Relaxed structures from a DFT study of the aqueous cleavage of the Si-F bond of Si(OH)2F-F by water; 3 further explicit waters

They can include metastable forms and fragments. Learned potentials proposed many of the starting structures.

The reactants' complex (2 F, 10 H, 6 O and 1 Si atoms, singlet), relaxed in B3LYP-D4 in a continuum of water:
19
pbc="F F F"
O 1.198 -1.4 -1.291
Si 0.811 -2.287 -0.012
O -0.678 -2.167 0.57
F 1.879 -2.045 1.166
F 1.021 -3.818 -0.428
O 1.105 1.222 -1.078
O -1.628 1.314 -1.5
O -1.697 0.22 0.969
O 0.764 1.335 1.595
H 1.195 -0.397 -1.252
H -1.107 -1.273 0.732
H -0.647 1.404 -1.488
H 1.835 1.75 -1.436
H -1.814 0.657 0.082
H -1.965 2.219 -1.581
H -2.544 0.293 1.434
H -0.137 0.939 1.545
H 1.107 1.355 -0.092
H 1.303 0.68 2.065

The products' complex (2 F, 10 H, 6 O and 1 Si atoms, singlet), relaxed in B3LYP-D4 in a continuum of water:
19
pbc="F F F"
O -0.867 -1.387 0.836
Si -0.908 -1.69 -0.756
O 0.432 -1.194 -1.526
F -0.991 -3.279 -1.01
F -2.396 1.544 -1.303
O 1.595 0.818 -0.163
O -2.298 -1.146 -1.396
O -0.604 2.358 0.073
O 1.508 -0.8 2.04
H -0.005 -1.24 1.3
H 0.937 -0.438 -1.129
H 1.739 0.338 0.687
H 0.238 1.835 -0.03
H -2.428 -0.171 -1.396
H 2.444 1.219 -0.404
H -0.378 3.277 -0.142
H -1.616 1.901 -0.727
H 1.438 -0.429 2.935
H 2.159 -1.518 2.11

An intermediate (2 F, 10 H, 6 O and 1 Si atoms, singlet), relaxed in B3LYP-D4 in a continuum of water:
19
pbc="F F F"
O 0.157 1.658 -1.762
Si 1.133 0.52 -1.062
O 0.644 -1.057 -0.819
F 1.935 0.156 -2.507
F 2.542 0.944 -0.35
O 0.325 0.986 0.532
O -2.264 0.803 0.663
O -1.889 -1.801 0.022
O 1.174 -0.236 2.692
H 0.265 1.742 -2.721
H 0.941 -1.674 -1.506
H -0.69 0.974 0.567
H -2.312 -0.152 0.397
H 1.504 -1.126 2.484
H -2.714 1.293 -0.042
H -2.361 -2.164 -0.743
H -0.981 -1.602 -0.307
H 0.663 0.521 1.359
H 1.928 0.217 3.103

An intermediate (2 F, 10 H, 6 O and 1 Si atoms, singlet), relaxed in B3LYP-D4 in a continuum of water:
19
pbc="F F F"
O -1.671 -0.81 2.449
Si -0.349 -0.612 1.453
O 0.79 0.604 1.703
F -1.262 0.487 0.511
F 0.579 -1.734 2.377
O -1.609 1.042 -2.138
O 2.012 1.398 -0.646
O 0.615 -0.242 -2.03
O -0.141 -1.564 0.062
H -1.518 -1.429 3.177
H 1.514 0.336 2.289
H 0.34 -0.86 -1.262
H -0.251 0.263 -2.242
H 1.596 1.229 0.236
H 1.829 2.33 -0.847
H 1.229 0.453 -1.575
H -1.719 0.899 -1.174
H 0.372 -2.371 0.216
H -2.352 0.579 -2.557
